Relaxed structures from a DFT study of a Si dangling bond (backed by three O) near the interface of SiO2 on the polar faces of 4H-SiC

They can include metastable forms and reference structures, such as a clean host or a free molecule. Learned potentials proposed many of the starting structures, and made any amorphous part.

A reaction's end (C91H10O64Si120), relaxed in r2SCAN:
285
Lattice="11.0972 0 0 -0.4268 11.089 0 -0.8096 0.6209 25.9901" pbc="T T T"
C 4.058 4.632 0.502
C 4.928 1.635 0.645
C 3.171 7.629 0.62
C 7.956 1.043 0.727
C 0.978 5.308 0.73
C 6.156 6.863 0.694
C 8.274 9.027 0.696
C 10.847 0.113 0.753
C 1.881 2.384 0.752
C 10.006 3.053 0.764
C 7.03 3.892 0.77
C 9.186 6.069 0.809
C 0.182 8.291 0.796
C 5.3 9.818 0.779
C 2.313 10.564 0.752
Si 3.62 2.897 1.232
Si 2.755 5.858 1.17
Si 6.594 2.176 1.343
Si 5.738 5.13 1.29
Si 7.854 7.322 1.345
Si 4.877 8.087 1.328
Si 1.894 8.821 1.336
Si 7.031 10.323 1.262
Si 1.453 0.663 1.372
Si 0.598 3.581 1.37
Si 8.738 4.318 1.379
Si -0.225 6.588 1.433
Si 9.981 9.501 1.369
Si 4.029 11.043 1.358
Si 9.63 1.369 1.479
C 2.752 5.846 3.123
C 6.592 2.153 3.23
C 3.617 2.899 3.158
C 5.727 5.112 3.19
C 7.874 7.32 3.228
C 4.877 8.073 3.212
C 1.904 8.807 3.225
C 7.032 10.313 3.184
C 4.032 11.037 3.236
C 1.465 0.67 3.253
C 9.599 1.39 3.318
C 0.615 3.611 3.252
C 8.734 4.358 3.254
C -0.222 6.574 3.285
C 9.998 9.523 3.252
Si 5.308 3.388 3.837
Si 2.337 4.127 3.814
Si 7.437 5.595 3.848
Si 4.448 6.343 3.82
Si 1.496 7.074 3.847
Si 6.591 8.573 3.831
Si 6.169 0.43 3.855
Si 3.181 1.179 3.851
Si 0.207 1.898 3.912
Si 8.297 2.634 3.882
Si 10.443 4.845 3.885
Si 9.58 7.806 3.883
Si 3.605 9.308 3.86
Si 0.617 10.028 3.874
Si 8.725 10.754 3.89
C 6.168 0.419 5.749
C 5.311 3.382 5.739
C 2.341 4.127 5.728
C 7.441 5.597 5.741
C 4.453 6.345 5.725
C 1.492 7.075 5.744
C 6.589 8.567 5.732
C 3.182 1.174 5.755
C 0.199 1.899 5.788
C 8.296 2.633 5.764
C 10.441 4.851 5.765
C 9.583 7.809 5.766
C 3.606 9.305 5.755
C 0.62 10.031 5.769
C 8.723 10.757 5.772
Si 1.479 0.671 6.399
Si 9.577 1.397 6.383
Si 6.584 2.139 6.374
Si 3.611 2.895 6.382
Si 0.638 3.63 6.378
Si 8.726 4.363 6.37
Si 5.729 5.112 6.358
Si 2.761 5.846 6.379
Si -0.218 6.58 6.369
Si 7.863 7.329 6.36
Si 4.884 8.069 6.368
Si 1.906 8.8 6.387
Si 10.009 9.534 6.395
Si 7.014 10.28 6.391
Si 4.035 11.028 6.387
C 8.73 4.361 8.248
C 5.726 5.114 8.243
C -0.214 6.585 8.246
C 7.861 7.335 8.237
C 1.478 0.674 8.29
C 9.576 1.395 8.256
C 6.58 2.13 8.258
C 3.612 2.889 8.283
C 0.643 3.631 8.257
C 2.758 5.845 8.278
C 4.886 8.067 8.264
C 1.906 8.8 8.278
C 10.01 9.539 8.281
C 7.014 10.283 8.285
C 4.033 11.024 8.284
Si 6.992 3.861 8.839
Si 9.161 6.117 8.829
Si 7.873 0.921 8.916
Si 4.882 1.655 8.938
Si 1.909 2.405 8.925
Si 10.038 3.11 8.852
Si 4.032 4.612 8.918
Si 1.051 5.35 8.911
Si 6.163 6.835 8.889
Si 3.187 7.569 8.917
Si 0.196 8.305 8.902
Si 8.296 9.049 8.904
Si 5.308 9.788 8.921
Si 2.33 10.527 8.916
Si -0.665 11.27 8.909
C 10.05 3.099 10.715
C 6.984 3.852 10.691
C 9.161 6.123 10.679
C 7.877 0.926 10.828
C 1.906 2.413 10.832
C 4.036 4.613 10.826
C 1.05 5.346 10.823
C 6.165 6.833 10.788
C 3.191 7.571 10.824
C 0.192 8.299 10.794
C 8.294 9.049 10.8
C 5.308 9.787 10.827
C 2.325 10.528 10.805
C -0.669 11.278 10.802
C 4.879 1.654 10.869
Si 8.731 4.358 11.11
Si 1.471 0.679 11.415
Si 5.77 5.096 11.395
Si -0.259 6.565 11.404
Si 7.88 7.303 11.395
Si 1.895 8.803 11.424
Si 10.012 9.546 11.403
Si 7.019 10.283 11.446
Si 9.585 1.429 11.458
Si 6.604 2.167 11.456
Si 3.599 2.905 11.503
Si 0.602 3.625 11.461
Si 2.763 5.847 11.46
Si 4.9 8.064 11.467
Si 4.02 11.002 11.482
C 8.737 4.342 12.835
C 1.475 0.681 13.273
C 5.813 5.083 13.277
C -0.287 6.537 13.308
C 7.899 7.274 13.293
C 1.876 8.8 13.3
C 10.015 9.562 13.275
C 7.019 10.282 13.336
C 9.582 1.456 13.439
C 6.618 2.179 13.391
C 0.563 3.629 13.417
C 2.781 5.862 13.367
C 4.918 8.057 13.411
C 4.018 10.983 13.404
C 3.581 2.924 13.467
Si 7.634 5.441 13.809
Si 8.354 2.882 13.893
Si 10.193 4.796 13.863
Si 4.552 6.302 13.93
Si 1.419 7.077 13.906
Si 9.594 7.819 13.859
Si 0.617 10.049 13.895
Si 8.727 10.781 13.941
Si 6.166 0.43 13.971
Si 3.162 1.15 13.968
Si 0.224 1.877 14.002
Si 5.346 3.415 13.97
Si 6.66 8.53 13.973
Si 3.556 9.219 14.037
Si 2.245 4.198 14.051
C 8.717 4.41 15.16
H 1.259 7.151 15.353
O 9.536 7.951 15.492
O 0.672 10.216 15.543
O 6.049 0.432 15.587
O 2.958 1.033 15.601
O 5.508 3.626 15.604
O 4.787 6.167 15.561
O 6.985 8.567 15.607
O 8.731 10.524 15.575
O 0.428 1.664 15.664
O 1.994 4.48 15.67
O 3.331 8.943 15.655
Si 8.483 9.012 16.143
Si 1.532 0.551 16.23
H 8.696 4.451 16.246
Si 5.183 4.917 16.526
H 10.387 1.748 17.104
Si 2.397 5.133 17.107
O 2.44 6.75 17.103
Si 3.086 8.243 17.114
Si 6.215 0.74 17.15
O 7.437 1.783 17.316
O 3.88 4.573 17.42
O 6.275 5.29 17.656
O 8.75 8.96 17.712
O 4.875 1.436 17.757
O 4.55 8.166 17.784
O 1.227 11.51 17.831
O 6.084 10.397 17.865
O 10.002 1.526 17.964
O 2.105 9.111 18.065
O 1.498 4.581 18.335
Si 8.589 2.147 18.391
O 8.706 3.772 18.519
Si 5.577 9.062 18.638
O 8.943 6.477 18.701
Si 8.389 7.986 18.947
Si 1.481 10.326 18.937
O 6.777 8.063 19.06
Si 4.552 2.205 19.153
Si 5.872 5.034 19.244
O 2.99 2.598 19.283
O 5.49 3.477 19.396
Si 8.696 5.073 19.482
O 0.061 10.001 19.623
Si 1.877 3.697 19.657
H 4.822 5.923 19.732
O 8.135 1.449 19.779
O 4.837 9.551 19.973
O 7.216 5.237 20.14
O 0.516 2.998 20.193
O 2.494 10.67 20.175
O 4.961 1.161 20.307
O 9.053 8.577 20.282
O 9.779 4.86 20.655
Si 4.049 10.759 20.677
Si -0.999 9.693 20.803
O 2.434 4.639 20.885
Si 8.654 1.151 21.277
Si -0.531 3.59 21.297
O 9.269 10.991 21.285
O 9.512 2.46 21.724
O 1.062 6.694 21.75
H 6.917 4.401 22.112
O -0.206 9.037 22.057
O 7.358 0.823 22.202
Si 1.644 5.238 22.176
O 4.505 10.644 22.227
O 0.4 4.214 22.493
O 6.668 3.615 22.61
Si 0.213 7.651 22.746
H 5.785 3.792 22.95
Si 5.615 11.498 23.067
O 9.982 6.821 23.202
O 2.524 5.483 23.513
O 5.189 1.528 23.838
O 1.164 7.929 24.032
O 8.894 4.484 24.096
O 4.148 3.7 24.221
O 9.74 2.029 24.305
O 5.066 5.996 24.3
O 3.944 8.199 24.265
O 6.684 8.235 24.275
O 2.39 10.135 24.334
O 8.705 10.372 24.327
O 6.145 10.638 24.321
O -0.007 11.246 24.326
O 2.601 1.609 24.372
Si 9.622 5.9 24.474
Si 3.673 5.172 24.614
Si 4.069 2.197 24.756
Si 5.321 7.517 24.817
Si 2.45 8.578 24.762
Si 7.315 9.665 24.833
Si 1.49 11.332 24.9
Si 9.622 11.63 24.878
Si 8.773 3.133 25.013
O 7.421 2.149 25.317
O -0.061 5.696 25.285
O 8.57 6.779 25.353
H 0.991 3.015 25.647
H 6.255 4.496 25.666
H -0.647 8.863 25.691
H 4.458 10.45 25.677

A reaction's end (C91H10O64Si120), relaxed in r2SCAN:
285
Lattice="11.0972 0 0 -0.4268 11.089 0 -0.8096 0.6209 25.9901" pbc="T T T"
C 4.057 4.635 0.498
C 4.929 1.633 0.638
C 3.165 7.624 0.62
C 7.956 1.04 0.73
C 0.966 5.301 0.72
C 6.156 6.861 0.696
C 8.273 9.026 0.696
C 2.314 10.559 0.749
C 10.847 0.111 0.755
C 1.882 2.381 0.751
C 10.008 3.051 0.777
C 7.029 3.889 0.771
C 9.177 6.065 0.815
C 0.179 8.288 0.795
C 5.299 9.815 0.775
Si 3.622 2.897 1.226
Si 2.749 5.853 1.163
Si 6.592 2.174 1.342
Si 5.735 5.129 1.289
Si 7.85 7.321 1.35
Si 4.873 8.084 1.325
Si 1.891 8.818 1.335
Si 7.029 10.32 1.263
Si 1.456 0.66 1.371
Si 0.601 3.578 1.375
Si 8.733 4.316 1.387
Si -0.23 6.585 1.429
Si 9.979 9.499 1.37
Si 4.03 11.042 1.353
Si 9.629 1.364 1.487
C 2.747 5.843 3.119
C 6.591 2.151 3.229
C 3.617 2.898 3.155
C 5.725 5.111 3.189
C 7.872 7.319 3.231
C 4.875 8.072 3.21
C 1.902 8.805 3.224
C 7.031 10.311 3.185
C 4.032 11.036 3.233
C 1.466 0.668 3.252
C 9.599 1.387 3.323
C 0.616 3.609 3.254
C 8.732 4.355 3.258
C -0.224 6.572 3.283
C 9.997 9.521 3.252
Si 3.182 1.178 3.85
Si 5.307 3.386 3.837
Si 2.338 4.125 3.815
Si 4.446 6.341 3.818
Si 1.494 7.072 3.845
Si 6.588 8.571 3.832
Si 6.168 0.429 3.855
Si 0.208 1.895 3.914
Si 8.295 2.631 3.885
Si 10.443 4.843 3.886
Si 7.435 5.594 3.85
Si 9.579 7.804 3.884
Si 3.604 9.307 3.858
Si 0.616 10.026 3.874
Si 8.723 10.75 3.892
C 6.168 0.418 5.748
C 5.311 3.381 5.739
C 2.341 4.126 5.728
C 7.44 5.596 5.742
C 4.452 6.344 5.723
C 1.492 7.074 5.742
C 6.588 8.566 5.732
C 3.183 1.174 5.754
C 0.199 1.898 5.789
C 8.295 2.632 5.766
C 10.441 4.85 5.765
C 9.583 7.808 5.766
C 3.606 9.305 5.754
C 0.62 10.03 5.769
C 8.722 10.756 5.774
Si 1.48 0.67 6.4
Si 9.578 1.396 6.384
Si 6.584 2.139 6.375
Si 3.611 2.894 6.383
Si 0.639 3.629 6.378
Si 8.726 4.362 6.37
Si 5.728 5.112 6.358
Si 2.761 5.845 6.379
Si -0.217 6.579 6.369
Si 7.863 7.329 6.361
Si 4.883 8.068 6.368
Si 1.906 8.799 6.386
Si 10.009 9.533 6.396
Si 7.014 10.279 6.393
Si 4.035 11.027 6.387
C 8.731 4.361 8.248
C 5.726 5.115 8.243
C -0.213 6.585 8.246
C 7.862 7.336 8.237
C 1.479 0.674 8.29
C 9.577 1.395 8.256
C 6.581 2.13 8.259
C 3.613 2.889 8.283
C 0.644 3.631 8.257
C 2.759 5.845 8.278
C 4.886 8.067 8.264
C 1.907 8.8 8.277
C 10.011 9.539 8.281
C 7.014 10.283 8.285
C 4.035 11.024 8.285
Si 6.992 3.862 8.84
Si 9.162 6.118 8.829
Si 7.874 0.921 8.917
Si 4.882 1.656 8.94
Si 1.91 2.405 8.925
Si 10.039 3.11 8.852
Si 4.034 4.612 8.919
Si 1.053 5.35 8.912
Si 6.164 6.835 8.89
Si 3.189 7.569 8.917
Si 0.198 8.305 8.902
Si 8.296 9.05 8.905
Si 5.309 9.787 8.922
Si 2.331 10.526 8.916
Si -0.664 11.27 8.909
C 10.051 3.1 10.713
C 6.985 3.853 10.691
C 9.163 6.124 10.679
C 7.879 0.927 10.828
C 1.909 2.414 10.833
C 4.039 4.614 10.828
C 1.052 5.347 10.822
C 6.167 6.834 10.788
C 3.193 7.572 10.824
C 0.194 8.3 10.793
C 8.296 9.05 10.8
C 5.31 9.788 10.828
C 2.327 10.529 10.805
C -0.667 11.279 10.802
C 4.881 1.655 10.87
Si 8.733 4.359 11.11
Si 1.473 0.68 11.415
Si 5.772 5.097 11.397
Si -0.256 6.566 11.403
Si 7.882 7.304 11.395
Si 1.896 8.804 11.423
Si 10.014 9.548 11.402
Si 7.021 10.284 11.447
Si 9.588 1.431 11.458
Si 6.607 2.169 11.456
Si 3.603 2.907 11.507
Si 0.604 3.626 11.461
Si 2.765 5.849 11.461
Si 4.902 8.064 11.47
Si 4.022 11.003 11.483
C 8.74 4.344 12.834
C 1.479 0.682 13.273
C 5.817 5.086 13.278
C -0.283 6.539 13.306
C 7.902 7.276 13.293
C 1.878 8.801 13.297
C 10.018 9.564 13.272
C 7.022 10.285 13.337
C 9.586 1.458 13.438
C 6.622 2.181 13.389
C 0.565 3.629 13.413
C 2.784 5.864 13.369
C 4.921 8.059 13.415
C 4.02 10.985 13.404
C 3.586 2.928 13.475
Si 7.638 5.444 13.809
Si 8.357 2.884 13.892
Si 10.197 4.798 13.862
Si 4.556 6.302 13.936
Si 1.422 7.079 13.907
Si 9.598 7.82 13.856
Si 0.619 10.05 13.894
Si 8.731 10.783 13.938
Si 6.169 0.433 13.97
Si 3.166 1.152 13.971
Si 0.228 1.878 14.002
Si 5.355 3.419 13.976
Si 6.665 8.532 13.976
Si 3.556 9.221 14.037
Si 2.243 4.202 14.051
C 8.722 4.413 15.159
H 1.262 7.156 15.355
O 9.545 7.954 15.487
O 0.672 10.218 15.542
O 6.046 0.447 15.586
O 2.963 1.032 15.604
O 5.543 3.633 15.607
O 4.792 6.163 15.567
O 6.998 8.571 15.609
O 8.739 10.53 15.572
O 0.434 1.665 15.665
O 1.963 4.494 15.663
O 3.317 8.946 15.651
Si 8.497 9.018 16.142
Si 1.537 0.549 16.231
H 8.702 4.453 16.245
Si 5.185 4.913 16.538
Si 6.238 0.747 17.147
H 10.4 1.735 17.101
Si 2.401 5.131 17.098
O 2.471 6.745 17.105
Si 3.09 8.25 17.116
O 7.451 1.802 17.301
O 3.866 4.518 17.382
O 6.245 5.307 17.688
O 8.789 8.966 17.706
O 4.899 1.427 17.78
O 4.558 8.229 17.766
O 6.144 10.407 17.844
O 1.234 11.507 17.832
O 10.013 1.517 17.961
O 2.083 9.095 18.065
O 1.501 4.589 18.334
Si 8.605 2.154 18.378
O 8.738 3.775 18.507
Si 5.614 9.078 18.622
O 8.975 6.478 18.686
Si 8.414 7.984 18.931
Si 1.489 10.322 18.94
O 6.804 8.064 19.024
Si 4.568 2.213 19.162
O 3.004 2.614 19.288
Si 5.886 5.04 19.282
O 5.507 3.479 19.416
Si 8.717 5.077 19.472
Si 1.878 3.699 19.646
O 0.076 10.024 19.657
O 8.142 1.458 19.768
O 4.737 6.014 19.842
O 4.919 9.612 19.962
O 7.248 5.235 20.129
O 0.534 2.989 20.199
O 2.528 10.658 20.158
O 4.954 1.189 20.342
H 3.978 5.621 20.294
O 9.069 8.573 20.273
O 9.812 4.862 20.637
Si 4.074 10.769 20.675
Si -1.002 9.693 20.813
O 2.43 4.669 20.878
Si 8.656 1.16 21.266
Si -0.521 3.589 21.29
O 9.241 10.98 21.294
H 3.024 7.911 21.355
H 3.721 7.966 21.6
O 9.517 2.465 21.719
O 0.998 6.675 21.754
O -0.229 9.035 22.079
O 7.345 0.927 22.207
Si 1.626 5.244 22.189
O 4.524 10.649 22.23
O 0.409 4.191 22.499
Si 0.174 7.641 22.762
Si 5.619 11.519 23.067
O 9.94 6.812 23.21
O 2.525 5.515 23.504
O 5.214 1.571 23.822
O 1.143 7.908 24.039
O 8.825 4.462 24.093
O 4.1 3.702 24.215
O 9.759 2.035 24.311
O 5.074 5.993 24.305
O 3.937 8.189 24.279
O 6.674 8.249 24.273
O 2.377 10.114 24.324
O 8.707 10.375 24.328
O 6.16 10.66 24.312
O -0.005 11.242 24.325
O 2.617 1.584 24.36
Si 9.574 5.881 24.472
Si 3.675 5.178 24.605
Si 4.071 2.205 24.744
Si 5.321 7.514 24.82
Si 2.437 8.561 24.761
Si 7.314 9.672 24.833
Si 1.494 11.32 24.896
Si 9.628 11.628 24.881
Si 8.791 3.124 25.04
O 7.438 2.143 25.32
O -0.105 5.67 25.279
O 8.53 6.761 25.355
H 0.991 3.013 25.645
H 6.252 4.498 25.667
H -0.651 8.862 25.69
H 4.458 10.446 25.673

A reaction's end (C91H10O64Si120), relaxed in HSE06:
285
Lattice="11.0972 0 0 -0.4268 11.089 0 -0.8096 0.6209 25.9901" pbc="T T T"
C 4.055 4.632 0.517
C 3.167 7.629 0.637
C 7.96 1.051 0.74
C 4.93 1.636 0.663
C 0.975 5.307 0.742
C 6.152 6.864 0.713
C 8.27 9.032 0.713
C 10.847 0.116 0.777
C 1.882 2.384 0.773
C 10.008 3.054 0.793
C 7.03 3.893 0.788
C 9.187 6.072 0.815
C 0.181 8.293 0.816
C 5.302 9.821 0.794
C 2.313 10.565 0.773
Si 3.621 2.897 1.249
Si 2.751 5.857 1.188
Si 5.734 5.13 1.304
Si 4.874 8.09 1.343
Si 7.032 10.331 1.28
Si 1.453 0.665 1.393
Si 6.595 2.178 1.363
Si 0.601 3.582 1.393
Si 8.737 4.322 1.397
Si 7.853 7.323 1.357
Si 1.892 8.823 1.354
Si 9.978 9.502 1.386
Si 4.03 11.045 1.374
Si 9.63 1.37 1.503
Si -0.226 6.589 1.451
C 2.751 5.846 3.135
C 6.591 2.154 3.245
C 3.618 2.9 3.171
C 5.725 5.113 3.202
C 7.874 7.321 3.239
C 4.876 8.075 3.224
C 1.904 8.808 3.24
C 7.032 10.316 3.197
C 1.465 0.67 3.27
C 9.6 1.391 3.338
C 0.616 3.612 3.27
C 8.734 4.36 3.268
C -0.222 6.575 3.301
C 9.997 9.523 3.266
C 4.032 11.039 3.25
Si 5.307 3.389 3.849
Si 2.339 4.128 3.826
Si 4.448 6.344 3.83
Si 6.59 8.575 3.838
Si 6.169 0.431 3.866
Si 3.182 1.181 3.863
Si 0.207 1.898 3.926
Si 8.297 2.636 3.894
Si 10.443 4.846 3.897
Si 7.436 5.597 3.858
Si 1.497 7.075 3.858
Si 9.579 7.807 3.893
Si 3.605 9.309 3.871
Si 0.616 10.028 3.885
Si 8.724 10.753 3.903
C 5.311 3.383 5.746
C 2.342 4.127 5.735
C 7.44 5.597 5.747
C 4.452 6.345 5.731
C 6.588 8.568 5.736
C 6.168 0.418 5.756
C 3.182 1.175 5.762
C 0.199 1.899 5.798
C 8.295 2.634 5.772
C 10.441 4.851 5.773
C 1.493 7.075 5.75
C 9.583 7.809 5.773
C 3.606 9.306 5.762
C 0.62 10.031 5.777
C 8.722 10.756 5.781
Si 1.48 0.67 6.404
Si 9.577 1.397 6.386
Si 6.584 2.139 6.378
Si 3.611 2.895 6.388
Si 0.639 3.63 6.381
Si 8.726 4.363 6.373
Si 5.728 5.113 6.361
Si 2.762 5.846 6.383
Si -0.217 6.58 6.371
Si 7.863 7.33 6.362
Si 4.884 8.069 6.371
Si 1.906 8.8 6.39
Si 10.009 9.533 6.4
Si 7.014 10.28 6.396
Si 4.035 11.028 6.391
C 8.73 4.36 8.249
C 5.725 5.114 8.242
C -0.212 6.584 8.245
C 7.86 7.335 8.236
C 1.478 0.673 8.292
C 9.576 1.393 8.256
C 6.58 2.128 8.258
C 3.612 2.888 8.284
C 0.644 3.631 8.257
C 2.759 5.844 8.279
C 4.886 8.067 8.264
C 1.906 8.8 8.279
C 10.01 9.538 8.282
C 7.013 10.283 8.286
C 4.034 11.024 8.286
Si 10.04 3.108 8.847
Si 6.99 3.86 8.833
Si 9.162 6.118 8.822
Si 7.873 0.921 8.914
Si 4.882 1.655 8.938
Si 1.909 2.404 8.923
Si 4.033 4.611 8.915
Si 1.052 5.349 8.909
Si 6.163 6.834 8.886
Si 3.188 7.568 8.914
Si 0.197 8.303 8.899
Si 8.295 9.049 8.901
Si 5.308 9.787 8.92
Si 2.331 10.525 8.914
Si -0.665 11.269 8.906
C 10.052 3.095 10.706
C 6.982 3.849 10.681
C 9.162 6.123 10.668
C 7.877 0.925 10.822
C 1.907 2.412 10.826
C 4.037 4.611 10.819
C 1.051 5.344 10.816
C 6.165 6.832 10.78
C 3.192 7.57 10.817
C 0.193 8.297 10.787
C 8.294 9.047 10.793
C 5.308 9.786 10.822
C 2.326 10.526 10.8
C -0.669 11.276 10.796
C 4.879 1.652 10.864
Si 8.732 4.356 11.087
Si 1.471 0.677 11.404
Si 6.605 2.166 11.447
Si 5.771 5.094 11.383
Si 2.763 5.845 11.449
Si -0.259 6.562 11.393
Si 7.881 7.3 11.383
Si 1.896 8.801 11.414
Si 10.012 9.544 11.391
Si 7.019 10.282 11.435
Si 9.586 1.427 11.451
Si 3.6 2.903 11.496
Si 0.602 3.623 11.454
Si 4.9 8.062 11.458
Si 4.021 11 11.476
C 8.738 4.338 12.809
C 1.474 0.679 13.259
C 5.817 5.082 13.261
C -0.286 6.532 13.291
C 7.9 7.269 13.276
C 1.877 8.797 13.287
C 10.015 9.558 13.259
C 7.019 10.28 13.323
C 9.581 1.453 13.425
C 6.62 2.178 13.377
C 0.562 3.627 13.405
C 2.783 5.859 13.352
C 4.919 8.056 13.397
C 4.018 10.981 13.397
C 3.581 2.923 13.456
Si 10.192 4.793 13.839
Si 7.638 5.436 13.784
Si 9.595 7.814 13.838
Si 8.355 2.882 13.868
Si 4.554 6.299 13.911
Si 1.42 7.072 13.888
Si 0.617 10.046 13.877
Si 8.728 10.774 13.924
Si 6.168 0.429 13.96
Si 3.159 1.148 13.955
Si 0.223 1.873 13.988
Si 5.347 3.415 13.952
Si 2.245 4.197 14.036
Si 6.663 8.526 13.952
Si 3.555 9.215 14.026
C 8.718 4.407 15.126
H 1.26 7.142 15.335
O 4.791 6.164 15.539
O 9.539 7.942 15.468
O 0.67 10.214 15.521
O 6.061 0.44 15.576
O 2.95 1.03 15.584
O 0.424 1.657 15.648
O 5.509 3.63 15.582
O 6.991 8.559 15.582
O 3.33 8.937 15.643
O 8.734 10.51 15.554
O 1.992 4.485 15.653
Si 8.486 8.999 16.118
Si 1.527 0.544 16.21
H 8.7 4.447 16.211
Si 5.182 4.917 16.503
Si 6.212 0.743 17.14
H 10.386 1.76 17.087
Si 2.398 5.137 17.087
O 2.439 6.751 17.08
Si 3.078 8.245 17.102
O 7.441 1.769 17.323
O 3.879 4.577 17.395
O 6.269 5.284 17.636
O 4.876 1.451 17.736
O 8.747 8.938 17.685
O 4.533 8.181 17.789
O 1.222 11.493 17.81
O 10.007 1.544 17.948
O 6.061 10.4 17.857
O 2.085 9.099 18.05
O 1.509 4.594 18.324
Si 8.595 2.148 18.386
O 8.696 3.773 18.504
Si 5.571 9.067 18.636
O 8.937 6.471 18.702
Si 8.385 7.982 18.929
Si 1.478 10.318 18.924
O 6.775 8.071 19.044
Si 4.544 2.21 19.132
Si 5.861 5.034 19.221
O 2.985 2.606 19.267
O 5.474 3.482 19.383
Si 8.684 5.066 19.475
Si 1.881 3.71 19.644
O 0.068 10.006 19.633
H 4.815 5.93 19.704
O 8.162 1.456 19.781
O 4.853 9.554 19.983
O 7.202 5.232 20.12
O 2.505 10.658 20.149
O 0.52 3.014 20.175
O 4.952 1.161 20.278
O 9.055 8.579 20.256
O 9.757 4.836 20.651
Si 4.052 10.764 20.665
Si -1 9.682 20.799
O 2.437 4.645 20.876
Si 8.666 1.145 21.279
Si -0.525 3.584 21.287
O 9.257 10.969 21.287
O 9.547 2.435 21.729
O 1.067 6.688 21.763
H 6.865 4.425 22.041
O -0.219 9.013 22.052
O 7.359 0.843 22.197
Si 1.651 5.231 22.174
O 4.505 10.675 22.215
O 0.407 4.208 22.477
O 6.644 3.675 22.596
Si 0.215 7.641 22.756
H 5.77 3.855 22.949
Si 5.62 11.511 23.064
O 9.993 6.808 23.226
O 2.527 5.462 23.515
O 5.196 1.529 23.857
O 1.169 7.931 24.034
O 8.894 4.48 24.134
O 4.154 3.7 24.245
O 9.737 2.028 24.333
O 5.053 6.003 24.321
O 3.941 8.207 24.287
O 6.679 8.238 24.305
O 6.153 10.638 24.306
O 2.609 1.607 24.395
O 2.381 10.136 24.356
O 8.707 10.375 24.359
O -0.007 11.257 24.353
Si 9.623 5.895 24.5
Si 3.668 5.169 24.629
Si 4.076 2.196 24.773
Si 5.313 7.522 24.839
Si 2.446 8.581 24.779
Si 7.311 9.672 24.849
Si 1.49 11.336 24.923
Si 9.622 11.632 24.905
Si 8.779 3.131 25.049
O -0.066 5.699 25.317
O 7.43 2.151 25.355
O 8.576 6.777 25.377
H 0.992 3.012 25.67
H 6.254 4.498 25.684
H -0.649 8.867 25.712
H 4.463 10.454 25.692
